Relaxed structures from a DFT study of one added water molecule (whole or as two hydroxyls) in amorphous In-Ga-Zn oxide (In:Ga:Zn = 1:1:4)

They can include metastable forms and reference structures, such as a clean host or a free molecule. Learned potentials proposed many of the starting structures, and made any amorphous part.

A periodic cell (Ga12H2In12O85Zn48), relaxed in r2SCAN:
159
Lattice="12.4919 0 0 0 12.4919 0 0 0 12.4919" pbc="T T T"
Ga 2.432 2.06 0.047
O 2.732 4.637 0.13
O 1.922 0.291 0.226
Zn 0.59 7.014 0.157
O 5.595 0.276 0.334
O 9.522 6.079 0.261
Zn 5.418 10.822 0.251
O 6.382 4.522 0.427
In 7.361 6.341 0.374
Zn 3.8 6.364 0.419
O 5.326 7.511 0.39
O 11.219 0.505 0.675
O 8.49 2.157 0.746
H 11.828 3.624 0.664
O 9.658 9.102 0.932
O 8.372 11.809 1.068
Zn 11.618 9.68 1.343
Zn 2.739 11.301 1.342
Ga 7.35 3.348 1.518
O 11.353 3.692 1.501
Zn 0.391 0.235 1.551
O 3.208 2.403 1.73
O 0.831 10.788 1.802
Zn 4.859 1.192 1.859
Ga 2.922 4.209 1.914
Zn 10.184 5.176 1.896
In 9.648 0.816 1.971
O 0.362 6.733 2.078
O 5.71 10.253 2.1
O 7.333 7.393 2.173
Zn 5.498 8.294 2.177
O 3.82 5.815 2.307
Ga 8.963 8.266 2.407
O 6.042 2.537 2.566
O 8.366 4.453 2.625
Zn 7.483 11.055 2.579
O 3.577 12.418 2.732
O 0.678 1.472 3.075
Zn 0.013 3.373 3.091
O 9.791 6.781 3.084
In 2.069 6.657 3.236
O 10.662 11.875 3.155
O 1.706 4.363 3.284
H 5.07 5.327 3.254
O 11.595 9.118 3.26
O 2.232 8.763 3.396
Ga 0.806 9.879 3.447
Zn 7.803 5.995 3.633
Zn 11.613 7.13 3.596
O 8.454 9.61 3.592
Zn 4.93 11.34 3.591
Zn 2.579 1.425 3.659
O 9.02 1.739 3.749
O 6.665 12.265 3.879
O 5.719 5.097 3.988
Zn 12.08 0.223 4.106
O 11.115 4.244 4.085
O 5.081 8.327 4.082
Zn 10.233 10.331 4.149
Ga 5.697 3.231 4.236
Zn 9.31 3.575 4.196
O 3.951 2.853 4.71
Zn 6.895 8.941 4.683
Ga 7.712 0.944 4.805
O 0.663 11.089 4.79
Zn 3.44 8.98 4.917
O 2.995 6.239 5.024
O 7.227 7.075 5.091
Zn 2.541 4.276 5.199
Zn 5.174 6.659 5.18
O 3.984 10.87 5.256
O 6.938 2.562 5.418
O 11.733 6.946 5.543
O 2.297 1.025 5.662
Zn 2.229 11.591 5.845
O 11.759 0.735 5.91
O 9.069 4.819 5.86
O 8.748 0.12 6.13
O 0.781 3.836 6.061
In 11.294 4.852 6.058
O 10.474 10.001 6.081
O 6.86 10.122 6.16
Zn 3.97 1.707 6.335
Zn 0.719 1.933 6.407
O 2.365 8.517 6.453
Ga 5.342 11.021 6.537
Ga 11.045 8.267 6.629
Zn 11.913 11.267 6.612
O 5.38 0.357 6.767
In 8.01 6.422 6.824
Zn 8.589 10.759 6.765
Ga 10.188 0.994 6.892
Ga 2.882 6.747 6.867
Zn 8.117 3.39 6.966
O 4.729 6.992 7.065
O 10.167 2.782 7.225
O 3.109 4.847 7.206
O 9.566 7.622 7.461
O 1.182 11.233 7.513
O 6.815 4.824 7.68
Zn 4.883 4.475 7.909
Zn 1.35 4.279 7.959
O 4.567 10.194 8.016
O 4.469 2.489 8.133
Ga 5.975 1.339 8.248
O 11.894 4.997 8.154
O 12.067 8.579 8.173
In 1.59 9.25 8.199
O 10.892 12.324 8.185
O 7.648 1.992 8.275
Zn 5.298 8.38 8.272
O 0.705 2.137 8.443
O 7.119 7.58 8.469
O 1.847 7.008 8.634
Zn 11.413 3.11 8.708
O 8.353 10.476 8.676
Zn 0.625 0.173 8.784
Zn 3.889 11.639 8.951
In 12.158 6.748 9.28
In 8.889 8.519 9.32
Zn 2.837 2.38 9.454
O 5.606 12.488 9.53
O 2.622 0.332 9.579
In 7.02 5.764 9.64
Zn 9.843 11.626 9.599
O 2.183 4.302 9.745
Zn 7.151 11.383 9.931
O 5.049 5.078 9.999
In 3.229 6.187 10.017
O 4.38 8.077 10.049
In 8.455 2.412 10.19
O 8.589 4.528 10.172
O 10.267 7.173 10.178
O 1.55 9.861 10.207
O 10.575 2.656 10.38
O 12.437 12.046 10.567
O 8.539 0.23 10.663
O 10.042 10.007 10.736
Zn 12.077 10.068 10.832
Zn 10.131 5.279 11.032
O 7.501 7.316 11.037
Zn 5.081 0.987 11.11
O 6.559 2.305 11.051
Zn 1.965 11.689 11.084
O 12.235 5.741 11.215
Zn 5.904 8.456 11.223
O 3.752 2.364 11.281
Zn 2.973 8.953 11.256
In 11.732 1.336 11.413
Zn 1.149 4.433 11.396
Zn 5.288 3.734 11.454
O 6.825 10.188 11.477
O 2.382 7.179 11.785
O 0.763 2.652 12.003
Zn 10.316 7.819 12.037
O 12.118 8.689 12.241
O 3.527 10.525 12.222
Zn 8.772 10.46 12.223
Zn 7.495 0.711 12.37

A periodic cell (Ga12H2In12O85Zn48), relaxed in HSE06:
159
Lattice="12.4919 0 0 0 12.4919 0 0 0 12.4919" pbc="T T T"
Ga 2.425 2.072 0.045
O 2.709 4.644 0.14
O 1.915 0.306 0.23
O 9.504 6.094 0.249
Zn 0.598 7.021 0.153
O 5.6 0.283 0.332
Zn 5.412 10.832 0.254
O 6.398 4.521 0.43
In 7.346 6.341 0.375
Zn 3.791 6.372 0.429
O 5.325 7.51 0.4
O 11.216 0.544 0.684
H 11.84 3.633 0.667
O 8.486 2.151 0.773
O 9.656 9.103 0.926
O 8.377 11.806 1.074
Zn 11.624 9.669 1.346
Zn 2.731 11.316 1.339
Ga 7.351 3.348 1.531
O 11.373 3.723 1.501
Zn 0.383 0.242 1.553
O 3.2 2.416 1.721
Zn 4.852 1.209 1.848
O 0.831 10.793 1.81
Ga 2.907 4.216 1.914
Zn 10.164 5.175 1.87
In 9.643 0.805 1.976
O 0.391 6.747 2.084
O 5.704 10.259 2.102
O 7.341 7.388 2.165
Zn 5.51 8.304 2.182
O 3.81 5.814 2.309
Ga 8.965 8.263 2.393
O 6.036 2.546 2.568
O 8.371 4.447 2.636
Zn 7.478 11.053 2.583
O 3.583 12.43 2.729
O 0.672 1.471 3.083
Zn 0.016 3.38 3.094
O 9.797 6.782 3.064
In 2.082 6.664 3.239
O 10.665 11.88 3.157
O 1.708 4.371 3.289
H 5.066 5.319 3.258
O 11.603 9.119 3.256
O 2.225 8.762 3.414
Ga 0.807 9.883 3.448
Zn 7.817 6.002 3.626
Zn 11.614 7.132 3.585
O 8.459 9.599 3.579
Zn 4.932 11.358 3.595
Zn 2.572 1.422 3.66
O 9.027 1.729 3.747
O 6.671 12.27 3.882
O 5.711 5.092 3.986
Zn 12.078 0.223 4.12
O 11.124 4.231 4.107
O 5.092 8.326 4.089
Zn 10.237 10.325 4.138
Ga 5.696 3.231 4.238
Zn 9.327 3.565 4.199
O 3.956 2.858 4.72
Zn 6.912 8.925 4.693
Ga 7.721 0.946 4.802
O 0.662 11.084 4.791
Zn 3.445 8.981 4.921
O 2.984 6.252 5.028
O 7.239 7.059 5.098
Zn 2.538 4.288 5.202
Zn 5.181 6.658 5.176
O 3.987 10.871 5.259
O 6.942 2.559 5.409
O 11.725 6.946 5.537
O 2.297 1.023 5.665
Zn 2.222 11.591 5.848
O 11.761 0.732 5.924
O 9.089 4.819 5.881
O 8.748 0.123 6.13
O 0.781 3.841 6.071
In 11.305 4.865 6.056
O 10.479 9.993 6.073
O 6.866 10.135 6.142
Zn 3.972 1.704 6.331
Zn 0.722 1.937 6.413
O 2.389 8.523 6.481
Ga 5.346 11.017 6.532
Ga 11.038 8.262 6.62
Zn 11.911 11.265 6.617
O 5.365 0.348 6.781
In 8.017 6.409 6.825
Zn 8.588 10.764 6.767
Ga 10.189 0.98 6.898
Ga 2.895 6.752 6.871
Zn 8.12 3.386 6.97
O 4.738 6.989 7.06
O 10.153 2.758 7.236
O 3.112 4.86 7.208
O 9.552 7.631 7.442
O 1.179 11.217 7.518
O 6.819 4.829 7.681
Zn 4.882 4.471 7.921
Zn 1.351 4.292 7.96
O 4.603 10.197 8.02
O 4.467 2.487 8.135
Ga 5.965 1.336 8.249
O 11.888 4.996 8.15
O 12.065 8.547 8.161
In 1.567 9.237 8.197
O 10.879 12.301 8.181
O 7.63 1.992 8.281
Zn 5.303 8.37 8.272
O 0.711 2.132 8.446
O 7.134 7.563 8.474
O 1.844 7.002 8.636
Zn 11.411 3.097 8.7
O 8.344 10.461 8.678
Zn 0.639 0.165 8.793
Zn 3.91 11.641 8.949
In 12.156 6.735 9.275
In 8.892 8.515 9.293
O 5.609 0.006 9.538
Zn 2.834 2.377 9.459
O 2.628 0.319 9.582
In 7.023 5.754 9.634
Zn 9.824 11.619 9.599
O 2.19 4.313 9.744
Zn 7.141 11.372 9.937
O 5.051 5.093 10.002
In 3.226 6.193 10.012
O 4.379 8.071 10.046
In 8.452 2.402 10.174
O 8.585 4.514 10.156
O 10.262 7.182 10.158
O 1.543 9.857 10.192
O 10.562 2.602 10.359
O 12.436 12.054 10.578
O 8.523 0.221 10.661
O 10.037 9.997 10.731
Zn 12.074 10.071 10.829
Zn 10.097 5.311 11.02
O 7.486 7.283 11.039
Zn 5.092 1.005 11.115
O 6.574 2.313 11.054
Zn 1.966 11.694 11.09
O 12.234 5.757 11.201
Zn 5.905 8.435 11.225
Zn 2.97 8.958 11.239
O 3.749 2.369 11.285
In 11.734 1.337 11.418
Zn 5.302 3.74 11.448
Zn 1.144 4.437 11.386
O 6.813 10.178 11.481
O 2.393 7.178 11.776
O 0.759 2.652 11.986
Zn 10.31 7.838 12.017
O 12.116 8.692 12.241
O 3.517 10.53 12.219
Zn 8.758 10.454 12.221
Zn 7.505 0.715 12.378

A periodic cell (Ga12H2In12O85Zn48), relaxed in r2SCAN:
159
Lattice="12.4919 0 0 0 12.4919 0 0 0 12.4919" pbc="T T T"
Ga 2.477 2.119 0.114
Zn 0.578 7.035 0.096
O 1.929 0.353 0.233
O 2.872 4.618 0.189
Zn 5.407 10.852 0.248
O 9.534 6.21 0.334
O 5.657 0.286 0.417
Zn 3.829 6.376 0.4
In 7.398 6.372 0.365
O 5.361 7.499 0.378
O 6.415 4.554 0.475
H 10.041 3.114 0.621
H 11.641 3.379 0.553
O 10.765 3.811 0.587
O 11.286 0.846 0.762
O 8.62 2.228 0.821
O 9.646 9.165 0.97
O 8.393 11.85 1.068
Zn 2.759 11.366 1.347
Zn 11.591 9.722 1.388
Zn 0.413 0.277 1.569
Ga 7.372 3.384 1.551
O 3.278 2.413 1.797
O 0.867 10.837 1.826
In 9.668 0.744 2.039
Zn 4.948 1.194 1.961
Ga 3.065 4.228 1.976
Zn 10.218 5.29 2.007
O 0.263 6.675 2.01
Zn 5.534 8.323 2.133
O 5.669 10.26 2.102
O 7.321 7.402 2.177
O 3.805 5.929 2.377
Ga 8.919 8.307 2.44
Zn 7.442 11.078 2.543
O 6.107 2.573 2.63
O 8.404 4.489 2.608
O 3.604 12.42 2.761
O 9.807 6.88 3.108
O 10.758 11.796 3.095
O 0.724 1.461 3.152
In 1.926 6.629 3.211
O 1.753 4.394 3.258
O 11.64 9.15 3.284
O 2.212 8.704 3.433
Ga 0.848 9.894 3.448
Zn 0.15 3.28 3.584
Zn 11.604 7.202 3.583
O 8.423 9.707 3.562
Zn 4.918 11.306 3.63
Zn 2.653 1.415 3.693
O 11.059 4.323 3.685
Zn 7.752 5.977 3.683
O 9.06 1.677 3.812
O 6.619 12.306 3.825
Zn 12.139 0.135 4.122
Zn 9.283 3.543 4.135
O 5.094 8.219 4.06
Zn 4.787 6.299 4.177
Zn 10.211 10.309 4.159
Ga 5.784 3.263 4.329
O 6.117 5.035 4.452
O 3.989 2.855 4.69
Zn 6.856 8.909 4.697
Ga 7.714 0.869 4.83
O 0.707 11.045 4.835
Zn 3.46 8.874 4.936
O 2.967 6.253 5.014
O 7.749 7.311 5.023
Zn 2.487 4.21 5.166
O 3.969 10.788 5.265
O 6.918 2.402 5.524
O 11.765 6.912 5.515
O 0.509 3.637 5.605
O 2.313 1.022 5.696
O 9.115 4.735 5.769
O 11.739 0.623 5.911
In 11.248 4.855 5.912
Zn 2.256 11.584 5.887
O 8.742 0.004 6.126
O 10.437 9.924 6.083
O 6.826 10.15 6.12
Zn 3.967 1.772 6.356
Zn 0.677 1.869 6.389
Ga 10.982 8.184 6.626
O 2.549 8.427 6.569
Ga 5.301 10.974 6.569
In 7.945 6.362 6.741
Zn 11.911 11.167 6.662
Zn 8.568 10.657 6.782
O 5.235 0.303 6.867
Ga 10.172 0.888 6.887
Zn 8.124 3.313 6.932
Ga 2.802 6.597 6.91
O 2.832 4.642 7.052
O 10.097 2.68 7.162
O 9.61 7.4 7.53
O 1.205 11.186 7.538
O 6.901 4.771 7.696
Zn 4.875 4.571 7.893
O 4.407 6.561 7.862
O 11.933 4.918 8.034
O 4.54 2.576 8.128
Zn 1.295 4.157 8.105
O 12.046 8.558 8.12
O 4.587 10.142 8.063
Ga 5.973 1.329 8.246
In 1.578 9.178 8.22
O 10.902 12.246 8.191
O 7.652 1.938 8.308
O 0.636 2.163 8.362
O 7.069 7.533 8.402
Zn 5.242 8.3 8.361
Zn 11.31 3.091 8.623
O 1.725 6.934 8.664
O 8.35 10.39 8.702
Zn 0.68 0.18 8.769
Zn 3.916 11.65 8.939
In 12.103 6.686 9.229
In 8.869 8.419 9.316
O 2.65 0.385 9.547
Zn 3.032 2.415 9.519
O 5.617 0.01 9.573
In 7.089 5.713 9.642
Zn 9.846 11.582 9.609
O 2.32 4.285 9.78
In 3.36 6.254 9.903
Zn 7.161 11.367 9.936
O 5.146 5.062 10.123
In 8.484 2.388 10.183
O 10.298 7.167 10.225
O 4.376 8.182 10.16
O 1.549 9.86 10.21
O 10.597 2.522 10.296
O 8.659 4.508 10.289
O 0.022 12.067 10.58
O 8.55 0.189 10.677
O 10.087 10.008 10.77
Zn 12.109 10.072 10.841
O 7.535 7.342 10.991
Zn 2.026 11.718 11.083
Zn 5.161 0.973 11.182
O 6.65 2.287 11.188
Zn 10.209 5.25 11.212
O 12.283 5.718 11.188
Zn 5.944 8.481 11.244
Zn 2.934 8.958 11.313
In 11.864 1.365 11.382
O 3.827 2.342 11.357
Zn 1.283 4.508 11.426
Zn 5.336 3.736 11.534
O 6.838 10.213 11.517
O 2.393 7.147 11.773
O 0.799 2.749 12.098
Zn 10.32 7.901 12.052
Zn 8.778 10.479 12.219
O 3.507 10.579 12.216
O 12.14 8.74 12.296
Zn 7.563 0.773 12.395

A periodic cell (Ga12H2In12O85Zn48), relaxed in HSE06:
159
Lattice="12.4919 0 0 0 12.4919 0 0 0 12.4919" pbc="T T T"
Ga 2.474 2.133 0.106
Zn 0.589 7.044 0.092
O 1.931 0.367 0.241
O 2.842 4.628 0.196
O 9.522 6.22 0.326
Zn 5.405 10.862 0.253
O 5.665 0.294 0.41
Zn 3.818 6.385 0.406
In 7.392 6.373 0.362
O 5.363 7.495 0.387
O 6.438 4.553 0.475
H 10.009 3.11 0.621
H 11.603 3.37 0.555
O 10.734 3.802 0.582
O 11.284 0.859 0.764
O 8.621 2.224 0.839
O 9.643 9.162 0.969
O 8.401 11.851 1.081
Zn 2.75 11.374 1.346
Zn 11.593 9.709 1.387
Zn 0.412 0.29 1.571
Ga 7.375 3.381 1.56
O 3.268 2.43 1.787
O 0.866 10.845 1.834
Zn 4.934 1.211 1.937
In 9.673 0.74 2.041
Ga 3.041 4.238 1.973
Zn 10.194 5.284 2.002
O 0.296 6.694 2.02
Zn 5.544 8.332 2.137
O 5.669 10.266 2.104
O 7.324 7.394 2.169
O 3.789 5.931 2.375
Ga 8.918 8.298 2.43
O 6.105 2.571 2.625
O 8.402 4.479 2.621
Zn 7.444 11.073 2.553
O 3.61 12.433 2.756
O 9.809 6.881 3.095
O 10.756 11.807 3.104
O 0.715 1.463 3.162
In 1.941 6.642 3.218
O 1.754 4.406 3.268
O 11.644 9.153 3.279
Ga 0.844 9.901 3.448
O 2.202 8.709 3.45
Zn 0.156 3.291 3.591
Zn 11.602 7.205 3.569
O 8.427 9.69 3.556
Zn 4.923 11.328 3.63
Zn 2.646 1.414 3.694
O 11.063 4.329 3.688
Zn 7.73 5.971 3.675
O 9.067 1.672 3.805
O 6.634 12.298 3.841
Zn 12.137 0.135 4.136
Zn 9.299 3.54 4.14
O 5.098 8.217 4.064
Zn 4.78 6.301 4.178
Zn 10.212 10.305 4.151
Ga 5.782 3.254 4.322
O 6.099 5.023 4.428
O 3.992 2.852 4.695
Zn 6.87 8.891 4.71
Ga 7.728 0.871 4.826
O 0.705 11.043 4.835
Zn 3.461 8.878 4.941
O 2.963 6.265 5.019
O 7.733 7.28 5.035
Zn 2.489 4.218 5.168
O 3.973 10.791 5.265
O 6.923 2.4 5.512
O 11.758 6.915 5.507
O 0.5 3.646 5.612
O 2.312 1.023 5.699
O 9.143 4.726 5.789
O 11.737 0.621 5.924
In 11.261 4.873 5.904
Zn 2.25 11.585 5.885
O 8.741 0.006 6.13
O 10.443 9.918 6.079
O 6.829 10.152 6.114
Zn 3.97 1.763 6.353
Zn 0.672 1.872 6.386
Ga 10.983 8.184 6.62
O 2.564 8.428 6.59
Ga 5.305 10.967 6.563
In 7.969 6.347 6.745
Zn 11.908 11.169 6.672
Zn 8.566 10.66 6.79
O 5.22 0.291 6.888
Ga 10.171 0.874 6.897
Zn 8.122 3.305 6.936
Ga 2.804 6.599 6.918
O 2.826 4.653 7.049
O 10.08 2.654 7.183
O 9.605 7.412 7.518
O 1.206 11.175 7.541
O 6.908 4.778 7.69
Zn 4.879 4.572 7.895
O 4.403 6.555 7.87
O 11.928 4.922 8.033
O 4.54 2.575 8.126
Zn 1.292 4.165 8.105
O 12.054 8.531 8.11
O 4.61 10.142 8.061
Ga 5.965 1.327 8.25
In 1.565 9.17 8.215
O 10.887 12.222 8.189
O 7.634 1.941 8.317
O 0.642 2.164 8.356
O 7.08 7.514 8.404
Zn 5.247 8.29 8.363
Zn 11.31 3.081 8.616
O 1.725 6.932 8.667
O 8.347 10.368 8.711
Zn 0.707 0.178 8.778
Zn 3.941 11.657 8.932
In 12.106 6.679 9.226
In 8.864 8.405 9.299
Zn 3.041 2.422 9.524
O 5.624 0.018 9.58
O 2.665 0.379 9.553
In 7.09 5.705 9.634
Zn 9.834 11.572 9.614
O 2.325 4.296 9.776
In 3.361 6.258 9.896
Zn 7.159 11.358 9.947
O 5.152 5.073 10.124
In 8.486 2.384 10.17
O 10.297 7.176 10.205
O 4.384 8.174 10.159
O 1.548 9.86 10.193
O 10.589 2.485 10.283
O 8.658 4.501 10.263
O 0.03 12.083 10.588
O 8.541 0.185 10.676
O 10.093 10.012 10.781
Zn 12.114 10.079 10.842
O 7.531 7.317 10.989
Zn 2.032 11.729 11.09
Zn 5.175 0.992 11.184
O 6.67 2.294 11.187
Zn 10.183 5.276 11.201
O 12.28 5.732 11.178
Zn 5.949 8.463 11.25
Zn 2.938 8.965 11.291
In 11.857 1.367 11.388
O 3.833 2.352 11.361
Zn 1.273 4.507 11.413
Zn 5.362 3.742 11.525
O 6.831 10.205 11.524
O 2.404 7.15 11.762
Zn 10.315 7.917 12.034
O 0.799 2.742 12.074
Zn 8.772 10.478 12.226
O 3.503 10.583 12.216
O 12.139 8.741 12.294
Zn 7.576 0.774 12.401
